Relaxed structures: P63/mmc BN(0001) on F-43m Li2AgSb(110)

11 cells of BN(0001) on 2 of Li2AgSb(110), with [5-4-10] along [001]; the film is strained by +4.7% and −1.8% in the plane and +0.7% along its normal. The learned potential PET-MAD placed the film on the substrate, for up to three pairs of terminations. DFT then relaxed up to 6 Å on each side of the interface, with the rest of the substrate held and the rest of the film rigid, and the same atoms of each slab alone.

The interface (20 Ag, 66 B, 40 Li, 66 N and 20 Sb atoms), relaxed in r2SCAN+rVV10:
212
Lattice="0 6.583 0 -9.3098 0 0 0 0 56" pbc="T T F"
Sb -9.309 4.939 7.241
Sb -4.654 4.939 7.241
Li -6.981 3.525 7.338
Li -2.326 3.525 7.338
Li -9.307 1.508 7.573
Li -4.652 1.508 7.573
Ag -6.98 6.361 7.672
Ag -2.325 6.361 7.672
Sb -6.984 1.697 9.66
Sb -2.329 1.697 9.66
Ag -4.655 3.368 9.668
Ag 0 3.368 9.668
Li -9.306 6.456 9.691
Li -4.651 6.456 9.691
Li -6.982 4.828 9.829
Li -2.327 4.828 9.829
Ag -6.982 0 12.029
Ag -2.327 0 12.029
Li -4.655 1.646 12.029
Li 0 1.646 12.029
Li -6.982 3.292 12.029
Li -2.327 3.292 12.029
Sb -4.655 4.937 12.029
Sb 0 4.937 12.029
Li -4.655 0 14.356
Li 0 0 14.356
Sb -6.982 1.646 14.356
Sb -2.327 1.646 14.356
Ag -4.655 3.292 14.356
Ag 0 3.292 14.356
Li -6.982 4.937 14.356
Li -2.327 4.937 14.356
Ag -6.982 0 16.684
Ag -2.327 0 16.684
Li -4.655 1.646 16.684
Li 0 1.646 16.684
Li -6.982 3.292 16.684
Li -2.327 3.292 16.684
Sb -4.655 4.937 16.684
Sb 0 4.937 16.684
Li -4.655 0 19.011
Li 0 0 19.011
Sb -6.982 1.646 19.011
Sb -2.327 1.646 19.011
Ag -4.655 3.292 19.011
Ag 0 3.292 19.011
Li -6.982 4.937 19.011
Li -2.327 4.937 19.011
Ag -6.982 0 21.339
Ag -2.327 0 21.339
Li -4.655 1.646 21.339
Li 0 1.646 21.339
Li -6.982 3.292 21.339
Li -2.327 3.292 21.339
Sb -4.655 4.937 21.339
Sb 0 4.937 21.339
Li -4.655 0 23.666
Li 0 0 23.666
Sb -6.982 1.646 23.666
Sb -2.327 1.646 23.666
Ag -4.655 3.292 23.666
Ag 0 3.292 23.666
Li -6.982 4.937 23.666
Li -2.327 4.937 23.666
Ag -6.882 0.029 25.939
Ag -2.366 0.029 25.946
Li -4.623 1.627 25.865
Li -2.193 3.149 26.015
Li -7.053 3.15 26.018
Sb -9.282 4.98 26.014
Sb -4.627 4.921 26.096
Li -9.275 1.178 26.348
Ag -9.272 3.128 28.032
Ag -4.625 3.048 28.144
Li -7.09 4.998 28.127
Li -2.153 4.987 28.125
Li -4.62 0.195 28.353
Sb -6.979 1.58 28.401
Sb -2.264 1.591 28.403
Li -9.275 0.854 29.673
B -7.838 0.438 32.04
N -9.268 0.821 31.96
B -4.471 3.425 32.049
N -3.345 4.41 32.041
B -8.703 4.626 32.046
N -0.807 5.01 32.032
B -6.161 5.223 32.044
N -7.578 5.608 32.044
N -5.038 6.207 32.041
B -1.1 6.414 32.038
N -2.502 0.22 32.085
B -5.314 1.035 32.072
N -6.726 1.42 32.1
B -2.783 1.632 32.071
N -4.192 2.016 32.077
B -0.244 2.243 32.056
N -1.654 2.613 32.095
B -7.01 2.829 32.062
N -8.426 3.215 32.065
N -5.885 3.811 32.05
B -1.935 4.024 32.059
B -3.626 5.82 32.056
B -2.465 0.313 35.331
N -7.822 0.531 35.33
B -9.235 0.912 35.332
N -5.284 1.127 35.334
B -6.696 1.515 35.329
N -2.744 1.724 35.335
B -4.157 2.109 35.333
N -0.205 2.323 35.33
B -1.62 2.708 35.33
N -6.976 2.926 35.333
B -8.39 3.307 35.33
N -4.437 3.521 35.334
B -5.849 3.907 35.332
N -1.897 4.119 35.331
B -3.311 4.503 35.331
N -8.667 4.719 35.329
B -0.771 5.101 35.331
N -6.13 5.318 35.331
B -7.543 5.702 35.332
N -3.59 5.914 35.332
B -5.003 6.299 35.333
N -1.05 6.513 35.328
N -2.478 0.182 38.582
B -7.835 0.397 38.583
N -9.248 0.781 38.582
B -5.296 0.995 38.583
N -6.709 1.379 38.582
B -2.757 1.594 38.583
N -4.17 1.978 38.582
B -0.218 2.192 38.583
N -1.631 2.576 38.582
B -6.988 2.791 38.583
N -8.402 3.175 38.582
B -4.449 3.389 38.583
N -5.863 3.773 38.582
B -1.91 3.988 38.583
N -3.324 4.372 38.582
B -8.681 4.586 38.583
N -0.785 4.97 38.582
B -6.142 5.184 38.583
N -7.556 5.569 38.582
B -3.603 5.783 38.583
N -5.017 6.167 38.582
B -1.064 6.381 38.583
B -2.473 0.189 41.838
N -7.831 0.404 41.837
B -9.244 0.787 41.838
N -5.292 1.002 41.837
B -6.705 1.386 41.838
N -2.753 1.6 41.837
B -4.166 1.984 41.838
N -0.214 2.199 41.837
B -1.627 2.583 41.838
N -6.984 2.797 41.837
B -8.398 3.181 41.838
N -4.445 3.396 41.837
B -5.859 3.78 41.838
N -1.906 3.994 41.837
B -3.32 4.378 41.838
N -8.677 4.593 41.837
B -0.781 4.977 41.838
N -6.138 5.191 41.837
B -7.551 5.575 41.838
N -3.599 5.79 41.837
B -5.012 6.174 41.838
N -1.06 6.388 41.837
N -2.481 0.156 45.219
B -7.838 0.37 45.219
N -9.252 0.754 45.219
B -5.299 0.968 45.219
N -6.713 1.353 45.219
B -2.76 1.567 45.219
N -4.174 1.951 45.219
B -0.221 2.165 45.219
N -1.635 2.55 45.219
B -6.991 2.763 45.219
N -8.405 3.148 45.219
B -4.452 3.362 45.219
N -5.866 3.746 45.219
B -1.913 3.96 45.219
N -3.327 4.345 45.219
B -8.684 4.559 45.219
N -0.788 4.943 45.219
B -6.145 5.157 45.219
N -7.559 5.542 45.219
B -3.606 5.756 45.219
N -5.02 6.14 45.219
B -1.067 6.354 45.219
B -2.446 0.209 48.579
N -7.804 0.422 48.58
B -9.217 0.807 48.579
N -5.265 1.021 48.58
B -6.678 1.405 48.579
N -2.726 1.619 48.58
B -4.139 2.004 48.579
N -0.187 2.218 48.58
B -1.6 2.602 48.579
N -6.957 2.816 48.58
B -8.371 3.201 48.579
N -4.418 3.415 48.58
B -5.832 3.799 48.579
N -1.879 4.013 48.58
B -3.293 4.398 48.579
N -8.65 4.612 48.58
B -0.754 4.996 48.579
N -6.111 5.21 48.58
B -7.524 5.595 48.579
N -3.572 5.808 48.58
B -4.985 6.193 48.579
N -1.033 6.407 48.58

The strained slab of P63/mmc BN(0001) alone (66 B and 66 N atoms), relaxed in r2SCAN+rVV10:
132
Lattice="0 6.583 0 -9.3098 0 0 0 0 30.24" pbc="T T F"
N -9.213 0.791 6.75
N -2.442 0.194 6.751
B -7.799 0.407 6.75
B -5.26 1.005 6.751
N -6.674 1.39 6.751
B -2.72 1.604 6.751
N -4.134 1.989 6.75
B -0.181 2.202 6.75
N -1.595 2.587 6.75
B -6.952 2.801 6.751
N -8.366 3.186 6.75
B -4.413 3.399 6.751
N -5.827 3.784 6.75
B -1.874 3.997 6.751
N -3.288 4.383 6.75
B -8.645 4.596 6.751
N -0.749 4.981 6.75
B -6.106 5.195 6.751
N -7.52 5.579 6.75
B -3.567 5.793 6.751
N -4.981 6.178 6.75
B -1.028 6.392 6.752
B -2.426 0.245 10.106
N -7.783 0.46 10.106
B -9.197 0.844 10.107
N -5.244 1.058 10.107
B -6.658 1.443 10.107
N -2.706 1.657 10.106
B -4.119 2.041 10.106
N -0.167 2.255 10.107
B -1.58 2.639 10.107
N -6.938 2.854 10.106
B -8.351 3.238 10.106
N -4.398 3.452 10.106
B -5.812 3.837 10.107
N -1.859 4.051 10.106
B -3.273 4.435 10.107
N -8.63 4.649 10.106
B -0.733 5.034 10.106
N -6.091 5.248 10.106
B -7.504 5.631 10.107
N -3.551 5.846 10.107
B -4.965 6.23 10.107
N -1.013 6.445 10.106
N -2.439 0.228 13.492
B -7.796 0.442 13.493
N -9.209 0.826 13.492
B -5.257 1.04 13.493
N -6.67 1.425 13.492
B -2.718 1.639 13.493
N -4.131 2.023 13.492
B -0.179 2.237 13.493
N -1.592 2.621 13.492
B -6.949 2.836 13.493
N -8.363 3.22 13.492
B -4.41 3.434 13.493
N -5.824 3.818 13.492
B -1.871 4.033 13.493
N -3.285 4.417 13.492
B -8.642 4.631 13.493
N -0.746 5.015 13.492
B -6.103 5.23 13.493
N -7.517 5.614 13.492
B -3.564 5.828 13.493
N -4.978 6.212 13.492
B -1.025 6.426 13.493
B -2.434 0.234 16.749
N -7.792 0.449 16.748
B -9.205 0.833 16.749
N -5.253 1.047 16.748
B -6.666 1.431 16.749
N -2.714 1.646 16.748
B -4.127 2.03 16.749
N -0.175 2.244 16.748
B -1.588 2.628 16.749
N -6.945 2.842 16.748
B -8.359 3.226 16.749
N -4.406 3.441 16.748
B -5.82 3.825 16.749
N -1.867 4.039 16.748
B -3.281 4.423 16.749
N -8.638 4.638 16.748
B -0.742 5.022 16.749
N -6.099 5.236 16.748
B -7.513 5.62 16.749
N -3.56 5.835 16.748
B -4.973 6.219 16.749
N -1.021 6.433 16.748
N -2.442 0.201 20.129
B -7.799 0.415 20.13
N -9.213 0.799 20.129
B -5.26 1.013 20.13
N -6.674 1.398 20.129
B -2.721 1.612 20.13
N -4.135 1.996 20.129
B -0.182 2.21 20.13
N -1.596 2.595 20.129
B -6.952 2.808 20.13
N -8.367 3.193 20.129
B -4.413 3.407 20.13
N -5.827 3.792 20.129
B -1.874 4.005 20.13
N -3.288 4.39 20.129
B -8.645 4.604 20.13
N -0.749 4.988 20.129
B -6.106 5.202 20.13
N -7.52 5.587 20.129
B -3.567 5.801 20.13
N -4.981 6.185 20.129
B -1.028 6.399 20.13
B -2.407 0.254 23.489
N -7.765 0.467 23.491
B -9.178 0.852 23.489
N -5.226 1.066 23.491
B -6.639 1.451 23.489
N -2.687 1.664 23.491
B -4.1 2.049 23.489
N -0.148 2.263 23.491
B -1.561 2.647 23.489
N -6.919 2.861 23.491
B -8.332 3.246 23.489
N -4.38 3.46 23.491
B -5.793 3.844 23.489
N -1.841 4.058 23.491
B -3.254 4.443 23.489
N -8.611 4.657 23.491
B -0.715 5.041 23.489
N -6.072 5.255 23.491
B -7.485 5.64 23.489
N -3.533 5.854 23.491
B -4.946 6.238 23.489
N -0.994 6.452 23.491
